Relaxed surfaces of CdMg11Sb6N18 (P1)

Miller indices refer to the conventional cell with roughly a = 8.0 Å, b = 8.0 Å, c = 8.0 Å, alpha = 79.8°, beta = 80.1°, gamma = 79.8°. A slab's termination, or an adsorbate's site, needn't be the most stable one. Unless it was free, the lattice is the bulk crystal's, which may come from another functional.

A (10-1) slab (2 Cd, 22 Mg, 36 N and 12 Sb atoms), relaxed in r2SCAN with the first 24 atoms held:
72
Lattice="8.0047 0 0 -2.8688 11.9543 0 0 0 23.0678" pbc="T T F"
N 4.099 10.12 10.517
N 3.337 2.249 10.62
N 0.027 2.839 10.63
N -0.26 6.23 10.627
N 4.401 6.819 10.626
N 0.771 10.811 10.622
Mg 4.677 0.658 10.717
Mg 1.487 1.353 10.717
Mg 1.098 4.624 10.728
Mg 5.865 5.335 10.718
Mg 5.484 8.592 10.722
Mg 2.222 9.313 10.729
Cd 4.438 11.324 12.339
Mg 6.9 2.673 12.365
Mg 3.687 3.322 12.368
N 5.55 4.257 12.44
Mg 3.287 6.616 12.371
Mg 0.056 7.315 12.375
Mg -0.317 10.593 12.377
N 1.313 0.297 12.469
N 5.729 0.976 12.462
N 2.212 4.833 12.473
N 1.932 8.224 12.475
N -1.415 8.814 12.48
N 3.374 2.189 7.342
Cd 5.878 5.494 7.285
N -0.103 6.272 7.262
N 4.274 6.964 7.272
N 4.112 10.231 7.269
N 0.826 10.786 7.343
Mg 4.618 0.612 7.401
Mg 1.517 1.442 7.413
N 0.076 2.834 7.362
Mg 1.01 4.606 7.393
Mg 5.345 8.66 7.384
Mg 2.281 9.39 7.387
N -1.258 8.83 8.947
Sb 4.395 11.218 8.915
N 1.134 0.079 8.965
N 5.996 0.87 8.974
Sb 7.005 2.65 8.967
Sb 3.643 3.236 8.956
N 5.511 4.041 9.019
N 2.384 4.862 8.96
Sb 3.355 6.657 8.971
Sb 0.034 7.235 8.958
N 1.883 8.075 8.995
Sb -0.244 10.615 8.953
N 0.181 2.864 14.134
Sb 1.19 4.645 14.139
Sb 5.834 5.23 14.122
N -0.3 6.056 14.125
N 4.565 6.838 14.134
N 0.957 10.827 14.146
Sb 4.795 0.675 14.163
Sb 1.47 1.266 14.165
N 3.325 2.103 14.178
Sb 5.579 8.611 14.158
Sb 2.208 9.197 14.164
N 4.077 9.99 14.246
Mg 6.794 2.627 15.684
Mg 3.698 3.463 15.709
N 5.557 4.201 15.747
Mg 3.177 6.595 15.694
Mg 0.077 7.39 15.704
Mg -0.447 10.57 15.689
Mg 4.458 11.412 15.707
N 1.183 0.192 15.757
N 5.887 0.845 15.758
N 2.234 4.827 15.768
N 1.922 8.15 15.771
N -1.354 8.785 15.766

A (111) slab (2 Cd, 22 Mg, 36 N and 12 Sb atoms), relaxed in r2SCAN with the first 36 atoms held:
72
Lattice="10.2651 0 0 5.1028 8.9113 0 0 0 23.1567" pbc="T T F"
Sb 1.676 0.95 9.898
Mg 5.171 0.972 9.902
Mg 8.537 1.032 9.861
Sb 6.8 3.929 9.946
Mg 3.409 3.996 9.919
Mg 10.306 3.963 9.857
Mg 5.154 6.922 9.918
Sb 11.91 6.908 9.931
Mg 8.538 6.977 9.899
N 10.324 1.955 10.328
N 6.847 2.056 10.501
N 5.2 4.915 10.497
N 11.971 5.037 10.492
N 10.315 7.889 10.496
N 6.831 8.005 10.501
N 3.335 1.932 10.578
N 8.479 4.907 10.58
N 13.589 7.884 10.575
Mg 6.822 1.939 12.583
Sb 3.47 2.002 12.62
Cd 10.188 2.016 12.578
Mg 11.969 4.91 12.577
Mg 5.079 4.964 12.594
Sb 8.57 5.007 12.621
Mg 6.806 7.881 12.584
Mg 10.199 7.941 12.606
Sb 13.695 7.919 12.618
N 8.427 0.844 13.245
N 5.068 1.033 13.165
N 3.4 3.874 13.185
N 10.192 4.124 13.242
N 8.499 6.872 13.167
N 12.033 6.939 13.247
N 5.036 6.96 13.187
N 1.86 0.972 13.304
N 6.91 4.002 13.27
Sb 3.421 1.943 6.925
Sb 8.557 4.96 6.945
Sb 13.643 7.968 6.922
Cd 5.018 4.999 7.443
Mg 6.808 1.919 7.564
Mg 10.198 2.006 7.627
Mg 11.935 4.907 7.561
Mg 6.829 7.866 7.551
Mg 10.184 7.937 7.602
N 8.519 0.888 7.765
N 5.013 1.034 7.796
N 3.293 3.758 7.813
N 10.15 4.025 7.765
N 8.525 6.806 7.794
N 4.995 7.121 7.808
N 1.771 1.005 7.864
N 6.971 3.948 7.912
N 12.016 6.968 7.891
Mg 5.171 1.007 15.333
Sb 6.868 3.982 15.334
Mg 8.553 6.949 15.336
Sb 11.985 6.939 15.311
Sb 1.757 1.007 15.364
Mg 8.582 0.995 15.39
Mg 3.441 3.972 15.354
Mg 10.281 3.979 15.392
Mg 5.135 6.946 15.354
N 10.347 1.966 15.626
N 6.876 2.057 15.641
N 5.198 4.94 15.623
N 10.317 7.909 15.579
N 3.421 1.973 15.708
N 8.527 4.95 15.705
N 11.998 5.019 15.654
N 13.642 7.902 15.704
N 6.844 7.991 15.653

A (1-21) slab (4 Cd, 44 Mg, 72 N and 24 Sb atoms), relaxed in r2SCAN with the first 72 atoms held:
144
Lattice="10.2985 0 0 0.0145 16.1598 0 0 0 24.4647" pbc="T T F"
Mg 1.75 2.691 10.244
Mg 8.554 2.733 10.226
N 5.118 4.729 10.2
Mg 8.548 8.075 10.246
N 5.152 10.093 10.183
Mg 8.558 13.445 10.239
N 5.069 15.445 10.151
N 8.765 15.507 10.243
Sb 5.127 2.692 10.321
N 1.648 4.792 10.324
N 8.652 4.812 10.305
Sb 5.153 8.045 10.322
Mg 1.749 8.057 10.255
N 8.651 10.176 10.322
Sb 5.143 13.417 10.315
Mg 1.766 13.502 10.264
N 1.693 15.583 10.331
N 1.659 10.118 10.454
N 3.495 2.089 11.206
N 6.808 2.262 11.216
Sb 10.291 5.357 11.202
N 3.503 7.484 11.207
N 6.801 7.481 11.211
Sb 10.286 10.746 11.232
N 3.499 12.862 11.213
N 6.799 12.867 11.206
Sb 0.044 16.129 11.205
Mg 3.4 0.006 11.29
Cd 6.928 0.012 11.303
N 10.287 2.01 11.334
Mg 3.395 5.4 11.272
Mg 6.904 5.371 11.285
Mg 3.411 10.781 11.294
Mg 6.902 10.769 11.286
N 10.309 12.789 11.341
N 10.298 7.399 11.353
N 10.207 4.672 13.112
N 10.305 15.48 13.144
Mg 3.398 2.672 13.2
Mg 6.904 2.729 13.225
N 3.605 4.734 13.204
Mg 3.408 8.12 13.186
Mg 6.903 8.077 13.205
N 10.271 10.116 13.161
Mg 6.901 13.444 13.216
Mg 3.402 13.461 13.207
Sb 10.282 2.644 13.276
N 6.831 4.81 13.292
Sb 10.28 8.078 13.282
N 3.506 10.198 13.265
N 6.801 10.178 13.285
Sb 10.306 13.432 13.283
N 3.505 15.563 13.283
N 6.812 15.505 13.415
N 1.639 2.094 14.166
N 8.638 2.089 14.174
Sb 5.182 5.356 14.165
N 8.647 7.475 14.167
N 1.662 7.649 14.177
Sb 5.145 10.743 14.163
Mg 1.759 10.758 14.246
Mg 8.547 10.787 14.233
N 1.656 12.868 14.171
N 8.656 12.871 14.168
Sb 5.14 16.132 14.192
Mg 1.756 16.155 14.246
Mg 8.549 0.008 14.255
N 5.149 2.016 14.301
Cd 1.783 5.399 14.264
Mg 8.553 5.393 14.251
N 5.141 7.397 14.294
N 5.153 12.785 14.314
N 3.612 10.081 7.24
N 10.23 10.078 7.231
N 3.5 15.574 7.344
N 10.305 15.573 7.311
N 3.479 4.748 7.406
N 10.299 4.743 7.353
N 6.81 4.752 7.41
N 6.864 10.125 7.413
N 6.833 15.518 7.424
Mg 3.401 2.76 7.494
Mg 6.892 2.774 7.506
Mg 3.414 8.116 7.482
Mg 6.909 8.142 7.5
Sb 10.289 8.204 7.546
Mg 6.909 13.532 7.51
Mg 3.431 13.59 7.472
Sb 0.002 2.856 7.562
Sb 10.29 13.692 7.554
Mg 8.547 0.019 8.239
N 1.652 2.066 8.238
N 8.642 2.079 8.233
Sb 5.145 5.305 8.208
N 1.654 7.447 8.237
N 8.645 7.43 8.247
Sb 5.191 10.675 8.182
Cd 1.801 10.76 8.23
N 8.671 12.833 8.221
N 1.673 12.983 8.234
Sb 5.156 16.086 8.187
Mg 1.774 16.155 8.25
Mg 1.752 5.376 8.262
Mg 8.541 5.375 8.257
Mg 8.574 10.761 8.253
N 5.149 12.747 8.346
N 5.152 1.993 8.368
N 5.156 7.369 8.362
N 5.149 4.664 16.125
N 5.079 10.041 16.106
N 5.11 15.477 16.144
Mg 8.543 2.67 16.242
Mg 8.546 8.058 16.229
N 8.725 10.107 16.219
Mg 1.754 13.467 16.229
Mg 8.57 13.498 16.214
N 8.671 15.544 16.248
Sb 5.152 2.593 16.296
Mg 1.746 2.668 16.255
N 8.652 4.741 16.26
Sb 5.142 7.983 16.288
Mg 1.756 8.092 16.263
N 1.682 10.159 16.276
Sb 5.119 13.429 16.289
N 1.662 15.533 16.257
N 1.655 4.703 16.432
Sb 10.297 0.164 16.934
Sb 0.033 10.95 16.928
Mg 6.887 0.016 17
Mg 3.376 0.083 17.018
Mg 3.421 5.443 17.033
Mg 6.897 5.439 16.977
Sb 10.284 5.539 16.977
Mg 3.411 10.86 17.013
N 6.816 2.015 17.08
N 3.481 2.059 17.094
N 3.481 7.426 17.092
N 6.815 7.419 17.059
N 10.297 7.431 17.126
Cd 6.921 10.942 17.094
N 3.477 12.841 17.102
N 10.296 12.836 17.135
N 10.294 2.046 17.163
N 6.818 13.093 17.172

A (-111) slab (3 Cd, 33 Mg, 54 N and 18 Sb atoms), relaxed in r2SCAN with the first 36 atoms held:
108
Lattice="10.2689 0 0 -5.1191 11.1772 0 0 0 26.7565" pbc="T T F"
N 1.726 2.425 11.483
N 5.219 2.294 11.625
N 8.494 2.217 11.657
N 6.931 5.052 11.809
N -0.058 5.163 11.828
N 3.44 5.186 11.9
Sb 8.576 0.228 12.13
Mg 5.108 0.268 12.121
Cd 1.711 0.296 12.225
Mg 3.459 3.149 12.334
Sb 6.812 3.097 12.423
Mg 0.037 3.166 12.41
N -3.395 8.241 12.938
N 3.359 8.199 13.091
N 0.097 8.268 13.055
N 1.781 11.053 13.218
N 4.969 11.082 13.315
N -1.576 11.111 13.408
Sb 3.486 6.208 13.555
Mg -0.024 6.25 13.572
Mg 6.856 6.253 13.621
Mg -1.676 9.075 13.783
Sb 1.681 9.107 13.827
Mg 5.186 9.09 13.842
N 6.871 3.051 14.377
N 3.37 2.999 14.507
N 0.086 3.075 14.485
N 1.792 5.785 14.592
N 5.076 5.928 14.661
N -1.702 5.957 14.771
Sb 3.502 1.024 15.023
Mg -0.028 1.059 15.005
Mg 6.858 1.051 15.061
Mg -1.688 3.897 15.209
Sb 1.687 3.869 15.274
Mg 5.196 3.916 15.268
N 4.953 9.774 6.111
N 4.996 9.901 7.196
N 3.404 6.488 7.428
N 0.074 6.557 7.406
Sb 3.42 4.39 7.522
N 7.022 6.016 7.481
N -2.053 9.378 7.696
Mg 0.006 4.628 7.945
Mg -1.728 7.377 7.944
Cd 6.882 4.025 8.117
Sb 1.719 7.119 8.174
Mg 5.255 6.646 8.278
N 6.825 1.891 8.74
N 0.072 1.457 8.793
N 3.353 1.397 8.919
N 1.815 4.205 8.859
N 4.859 4.442 8.963
N -1.499 4.284 9.193
Sb -1.676 10.587 9.157
Mg 5.145 10.723 9.359
Sb 1.666 2.26 9.512
Mg 8.662 2.254 9.521
Mg 1.651 11.154 9.459
Mg 5.027 2.377 9.557
N 1.748 7.429 10.101
N -1.753 7.402 10.239
N 5.216 7.462 10.185
N -3.354 10.179 10.321
N -0.044 10.364 10.295
N 3.375 10.402 10.419
Mg 1.737 5.335 10.758
Mg 5.096 5.438 10.776
Sb -1.644 5.464 10.754
Mg 3.445 8.314 10.872
Mg 0.069 8.365 10.923
Sb -3.443 8.272 10.964
N 1.746 9.151 15.79
N 5.242 9.04 15.95
N -1.712 8.973 16.001
N 1.797 0.637 16.084
N 5.089 0.778 16.111
N 8.577 0.771 16.146
Mg 5.113 6.984 16.411
Sb -1.696 6.964 16.469
Cd 1.79 7.031 16.512
Sb -3.418 9.871 16.676
Mg 3.454 9.936 16.662
Mg 0.117 9.999 16.733
N 1.744 3.898 17.229
N 8.421 3.804 17.344
N 5.279 3.927 17.322
N 6.9 6.617 17.52
N -0.164 6.579 17.698
Sb 8.555 1.809 17.82
N 3.585 6.705 17.802
Mg 5.134 1.919 17.886
Mg -0.038 4.539 17.92
Mg 3.512 4.655 17.895
Mg 1.718 1.926 17.955
Sb 6.797 4.643 18.368
N -3.412 9.795 18.696
N 6.89 1.386 18.79
N -0.068 1.633 18.846
N 3.388 9.841 18.823
N 0.159 9.85 18.84
N 3.431 1.512 18.857
Mg 0.465 7.924 19.031
Mg 6.323 7.875 18.995
Mg -1.625 10.759 19.212
Mg 5.151 10.856 19.219
Sb 3.456 7.836 19.502
Sb 1.732 10.805 19.789
